Relaxed surfaces of GaFeMgO4 (Imma)

Miller indices refer to the conventional cell with roughly a = 5.9 Å, b = 5.9 Å, c = 8.3 Å. A slab's termination, or an adsorbate's site, needn't be the most stable one. Unless it was free, the lattice is the bulk crystal's, which may come from another functional.

A (110) slab (8 Fe, 8 Ga, 8 Mg and 32 O atoms), relaxed in r2SCAN with the first 26 atoms held:
56
Lattice="8.2935 0 0 0 8.3416 0 0 0 22.6612" pbc="T T F"
O 6.213 1.983 10.242
O 2.066 6.154 10.242
Mg 4.147 2.029 10.288
O 2.081 2.074 10.334
O 0.081 4.149 10.253
Fe 2.073 4.114 10.288
O 4.066 4.079 10.323
Mg 0 6.2 10.288
O 6.228 6.245 10.334
O 4.228 8.32 10.253
Fe 6.22 8.285 10.288
O 8.213 8.25 10.323
Ga 7.318 3.062 11.331
Ga 3.171 7.233 11.331
O 4.066 2.045 12.339
O 2.081 4.05 12.327
O 8.213 6.216 12.339
O 6.228 8.221 12.327
O 0.081 1.975 12.408
Fe 2.073 2.01 12.373
Mg 4.147 4.095 12.373
O 6.213 4.141 12.419
O 4.228 6.146 12.408
Fe 6.22 6.181 12.373
Mg 0 8.266 12.373
O 2.066 8.312 12.419
Ga 8.008 7.764 7.88
O 1.545 8.212 8
O 8.104 2.055 8.114
O 0.121 6.039 8.104
O 4.023 6.288 8.133
O 4.368 1.79 8.218
O 6.227 4.101 8.178
Mg 8.224 4.057 8.244
Mg 4.25 8.217 8.206
O 6.323 8.306 8.158
Fe 6.129 2.208 8.271
Fe 2.162 6.056 8.279
O 1.955 4.239 8.37
Ga 0.974 1.183 9.242
Ga 5.108 5.154 9.176
Ga 5.121 0.77 13.419
Ga 0.961 5.141 13.485
O 6.101 6.056 14.292
O 0.221 0.164 14.443
Fe 6.308 4.239 14.382
Mg 4.077 6.238 14.418
Fe 1.982 8.087 14.391
O 2.176 1.989 14.503
Mg 0.104 2.078 14.455
O 8.17 4.007 14.528
O 2.08 6.194 14.483
O 3.957 8.24 14.547
O 4.267 4.256 14.557
O 5.692 2.083 14.661
Ga 3.861 2.531 14.781

A (110) slab (8 Fe, 8 Ga, 8 Mg and 32 O atoms), relaxed in r2SCAN with the first 29 atoms held:
56
Lattice="8.2935 0 0 0 8.3416 0 0 0 22.6612" pbc="T T F"
Ga 8.008 7.764 6.63
O 1.545 8.212 6.75
O 8.104 2.055 6.864
O 6.227 4.101 6.928
O 0.121 6.039 6.854
O 4.023 6.288 6.883
O 6.323 8.306 6.908
O 4.368 1.79 6.968
Fe 6.129 2.208 7.021
Mg 8.224 4.057 6.994
Fe 2.162 6.056 7.029
Mg 4.25 8.217 6.956
O 1.955 4.239 7.12
Ga 5.108 5.154 7.926
Ga 0.974 1.183 7.992
Mg 4.147 2.029 9.038
O 6.213 1.983 8.992
O 0.081 4.149 9.003
Fe 2.073 4.114 9.038
Mg 0 6.2 9.038
O 2.066 6.154 8.992
O 4.228 8.32 9.003
Fe 6.22 8.285 9.038
O 2.081 2.074 9.084
O 4.066 4.079 9.073
O 6.228 6.245 9.084
O 8.213 8.25 9.073
Ga 7.318 3.062 10.081
Ga 3.171 7.233 10.081
Fe 2.009 2.01 11.131
O 2.078 4.02 11.127
O 6.186 4.092 11.13
Mg 4.141 4.192 11.071
O 4.227 6.186 11.141
O 8.234 6.19 11.109
O 6.292 8.201 11.054
O 2.066 8.336 11.122
O 0.05 1.986 11.193
Fe 6.259 6.158 11.189
Mg 0.013 8.241 11.209
O 4.057 2.058 11.288
Ga 5.227 0.722 12.218
Ga 0.972 5.127 12.274
Fe 6.295 4.18 13.113
O 6.108 6.02 13.058
Fe 2.013 8.114 13.134
O 0.229 0.139 13.212
O 2.094 6.215 13.231
Mg 4.081 6.225 13.174
O 2.143 1.948 13.269
Mg 0.071 2.06 13.256
Ga 3.861 2.506 13.337
O 8.162 3.999 13.29
O 4.272 4.248 13.264
O 4 8.227 13.297
O 5.768 2.089 13.407

A (110) slab with OH added as an adsorbate (8 Fe, 8 Ga, 1 H, 8 Mg and 33 O atoms, net moment 1 μB), relaxed in r2SCAN with the first 29 atoms held:
58
Lattice="8.2935 0 0 0 8.3416 0 0 0 22.6612" pbc="T T F"
Ga 8.008 7.764 6.63
O 1.545 8.212 6.75
O 8.104 2.055 6.864
O 6.227 4.101 6.928
O 0.121 6.039 6.854
O 4.023 6.288 6.883
O 6.323 8.306 6.908
O 4.368 1.79 6.968
Fe 6.129 2.208 7.021
Mg 8.224 4.057 6.994
Fe 2.162 6.056 7.029
Mg 4.25 8.217 6.956
O 1.955 4.239 7.12
Ga 5.108 5.154 7.926
Ga 0.974 1.183 7.992
Mg 4.147 2.029 9.038
O 6.213 1.983 8.992
O 0.081 4.149 9.003
Fe 2.073 4.114 9.038
Mg 0 6.2 9.038
O 2.066 6.154 8.992
O 4.228 8.32 9.003
Fe 6.22 8.285 9.038
O 2.081 2.074 9.084
O 4.066 4.079 9.073
O 6.228 6.245 9.084
O 8.213 8.25 9.073
Ga 7.318 3.062 10.081
Ga 3.171 7.233 10.081
O 2.066 0.007 11.106
Fe 2.057 2.052 11.114
O 4.038 2.058 11.13
Mg 4.144 4.126 11.116
O 6.197 4.106 11.124
O 8.219 6.232 11.106
O 6.241 8.237 11.104
Mg 0.006 8.259 11.147
O 0.084 1.97 11.159
O 2.065 4.053 11.155
O 4.199 6.158 11.152
Fe 6.221 6.201 11.212
Ga 5.156 0.965 12.191
Ga 0.955 5.188 12.256
Fe 6.321 4.085 13.101
O 6.076 5.94 13.079
Fe 2.087 8.204 13.093
O 0.37 0.048 13.185
O 2.083 1.837 13.239
Mg 8.221 2.027 13.186
Mg 4.104 6.216 13.168
O 2.101 6.37 13.206
O 3.954 8.269 13.25
O 6.17 2.1 13.254
O 8.235 4.024 13.28
O 4.202 4.153 13.261
Ga 3.484 2.722 14.039
O 3.728 2.504 15.776
H 3.425 1.654 16.103

A (110) slab with OH added as an adsorbate (8 Fe, 8 Ga, 1 H, 8 Mg and 33 O atoms, net moment 1 μB), relaxed in r2SCAN with the first 29 atoms held:
58
Lattice="8.2935 0 0 0 8.3416 0 0 0 22.6612" pbc="T T F"
Ga 8.008 7.764 6.63
O 1.545 8.212 6.75
O 8.104 2.055 6.864
O 6.227 4.101 6.928
O 0.121 6.039 6.854
O 4.023 6.288 6.883
O 6.323 8.306 6.908
O 4.368 1.79 6.968
Fe 6.129 2.208 7.021
Mg 8.224 4.057 6.994
Fe 2.162 6.056 7.029
Mg 4.25 8.217 6.956
O 1.955 4.239 7.12
Ga 5.108 5.154 7.926
Ga 0.974 1.183 7.992
Mg 4.147 2.029 9.038
O 6.213 1.983 8.992
O 0.081 4.149 9.003
Fe 2.073 4.114 9.038
Mg 0 6.2 9.038
O 2.066 6.154 8.992
O 4.228 8.32 9.003
Fe 6.22 8.285 9.038
O 2.081 2.074 9.084
O 4.066 4.079 9.073
O 6.228 6.245 9.084
O 8.213 8.25 9.073
Ga 7.318 3.062 10.081
Ga 3.171 7.233 10.081
Fe 2.049 2.016 11.115
O 3.987 2.161 11.117
O 2.047 4.073 11.116
Mg 4.121 4.154 11.056
O 6.221 4.151 11.144
O 4.209 6.146 11.147
Fe 6.221 6.159 11.092
O 8.222 6.221 11.1
O 6.334 8.15 11.072
Mg 0.078 8.244 11.1
O 0.058 1.966 11.179
O 2.094 8.291 11.227
Ga 0.995 5.187 12.216
Ga 6.068 8.308 12.937
Ga 4.198 2.082 12.996
O 2.14 1.788 13.11
Fe 6.315 4.103 13.095
O 6.018 6.267 13.128
Mg 0.044 2.132 13.206
O 4.36 4.006 13.203
Mg 4.041 6.012 13.173
O 2.122 6.33 13.151
O 7.968 0.106 13.282
O 6.157 2.054 13.295
O 8.189 4.102 13.275
Fe 2.25 8.204 13.3
O 4.275 0.162 13.388
H 0.02 7.949 14.044
O 1.82 8.231 14.876

A (110) slab (8 Fe, 8 Ga, 8 Mg and 32 O atoms), relaxed in r2SCAN with the first 29 atoms held:
56
Lattice="8.2935 0 0 0 8.3416 0 0 0 22.6612" pbc="T T F"
Ga 8.008 7.764 6.63
O 1.545 8.212 6.75
O 8.104 2.055 6.864
O 6.227 4.101 6.928
O 0.121 6.039 6.854
O 4.023 6.288 6.883
O 6.323 8.306 6.908
O 4.368 1.79 6.968
Fe 6.129 2.208 7.021
Mg 8.224 4.057 6.994
Fe 2.162 6.056 7.029
Mg 4.25 8.217 6.956
O 1.955 4.239 7.12
Ga 5.108 5.154 7.926
Ga 0.974 1.183 7.992
Mg 4.147 2.029 9.038
O 6.213 1.983 8.992
O 0.081 4.149 9.003
Fe 2.073 4.114 9.038
Mg 0 6.2 9.038
O 2.066 6.154 8.992
O 4.228 8.32 9.003
Fe 6.22 8.285 9.038
O 2.081 2.074 9.084
O 4.066 4.079 9.073
O 6.228 6.245 9.084
O 8.213 8.25 9.073
Ga 7.318 3.062 10.081
Ga 3.171 7.233 10.081
O 2.067 0.005 11.107
Fe 2.063 2.056 11.125
O 4.043 2.064 11.128
Mg 4.146 4.125 11.11
O 6.197 4.107 11.124
O 8.22 6.233 11.106
O 6.238 8.243 11.109
Mg 0.007 8.263 11.144
O 0.084 1.972 11.155
O 2.069 4.058 11.16
O 4.2 6.155 11.15
Fe 6.223 6.21 11.21
Ga 5.154 0.979 12.204
Ga 0.955 5.191 12.258
Fe 6.318 4.088 13.095
O 6.087 5.946 13.079
Fe 2.088 8.201 13.091
O 0.371 0.044 13.184
O 2.074 1.844 13.211
Mg 8.222 2.029 13.174
Mg 4.112 6.226 13.162
O 2.105 6.366 13.215
O 3.958 8.26 13.238
O 6.188 2.099 13.265
O 8.233 4.028 13.285
O 4.226 4.16 13.287
Ga 3.425 2.764 14.108

A (110) slab (8 Fe, 8 Ga, 8 Mg and 32 O atoms), relaxed in HSE06+D4 with the first 29 atoms held:
56
Lattice="8.2935 0 0 0 8.3416 0 0 0 22.6612" pbc="T T F"
Ga 8.008 7.764 6.63
O 1.545 8.212 6.75
O 8.104 2.055 6.864
O 6.227 4.101 6.928
O 0.121 6.039 6.854
O 4.023 6.288 6.883
O 6.323 8.306 6.908
O 4.368 1.79 6.968
Fe 6.129 2.208 7.021
Mg 8.224 4.057 6.994
Fe 2.162 6.056 7.029
Mg 4.25 8.217 6.956
O 1.955 4.239 7.12
Ga 5.108 5.154 7.926
Ga 0.974 1.183 7.992
Mg 4.147 2.029 9.038
O 6.213 1.983 8.992
O 0.081 4.149 9.003
Fe 2.073 4.114 9.038
Mg 0 6.2 9.038
O 2.066 6.154 8.992
O 4.228 8.32 9.003
Fe 6.22 8.285 9.038
O 2.081 2.074 9.084
O 4.066 4.079 9.073
O 6.228 6.245 9.084
O 8.213 8.25 9.073
Ga 7.318 3.062 10.081
Ga 3.171 7.233 10.081
O 6.294 8.196 11.038
Fe 2.008 2.005 11.109
O 2.081 4.011 11.113
O 6.183 4.098 11.114
Mg 4.14 4.194 11.054
O 4.229 6.182 11.119
O 8.233 6.19 11.093
O 2.062 8.34 11.097
O 0.056 1.98 11.17
Fe 6.26 6.156 11.165
Mg 0.013 8.237 11.197
O 4.051 2.055 11.261
Ga 5.218 0.716 12.185
Ga 0.971 5.124 12.249
O 6.098 6.012 13.039
Fe 6.292 4.172 13.081
Mg 4.085 6.218 13.143
Fe 2.015 8.107 13.1
O 0.239 0.146 13.189
O 2.149 1.945 13.225
Mg 0.085 2.055 13.222
O 4.273 4.243 13.238
O 2.1 6.212 13.19
Ga 3.859 2.509 13.294
O 8.161 3.985 13.254
O 3.998 8.221 13.261
O 5.755 2.086 13.363

A (110) slab with OH added as an adsorbate (8 Fe, 8 Ga, 1 H, 8 Mg and 33 O atoms, net moment 1 μB), relaxed in HSE06+D4 with the first 29 atoms held:
58
Lattice="8.2935 0 0 0 8.3416 0 0 0 22.6612" pbc="T T F"
Ga 8.008 7.764 6.63
O 1.545 8.212 6.75
O 8.104 2.055 6.864
O 6.227 4.101 6.928
O 0.121 6.039 6.854
O 4.023 6.288 6.883
O 6.323 8.306 6.908
O 4.368 1.79 6.968
Fe 6.129 2.208 7.021
Mg 8.224 4.057 6.994
Fe 2.162 6.056 7.029
Mg 4.25 8.217 6.956
O 1.955 4.239 7.12
Ga 5.108 5.154 7.926
Ga 0.974 1.183 7.992
Mg 4.147 2.029 9.038
O 6.213 1.983 8.992
O 0.081 4.149 9.003
Fe 2.073 4.114 9.038
Mg 0 6.2 9.038
O 2.066 6.154 8.992
O 4.228 8.32 9.003
Fe 6.22 8.285 9.038
O 2.081 2.074 9.084
O 4.066 4.079 9.073
O 6.228 6.245 9.084
O 8.213 8.25 9.073
Ga 7.318 3.062 10.081
Ga 3.171 7.233 10.081
O 2.062 0.009 11.086
O 0.086 1.962 11.139
Fe 2.055 2.049 11.095
O 4.033 2.059 11.119
O 2.067 4.047 11.139
Mg 4.143 4.124 11.097
O 6.195 4.111 11.108
O 4.2 6.153 11.131
O 8.216 6.233 11.093
O 6.243 8.229 11.085
Mg 0.007 8.254 11.13
Fe 6.22 6.195 11.188
Ga 5.157 0.961 12.159
Ga 0.953 5.183 12.227
Fe 6.32 4.078 13.068
O 6.065 5.934 13.059
Mg 4.105 6.209 13.136
Fe 2.092 8.199 13.054
O 0.391 0.044 13.163
O 2.085 1.827 13.202
Mg 8.221 2.02 13.151
O 6.176 2.094 13.213
O 8.235 4.012 13.243
O 4.201 4.145 13.232
O 2.103 6.374 13.168
O 3.947 8.264 13.21
Ga 3.471 2.723 13.998
O 3.706 2.496 15.732
H 3.424 1.642 16.058
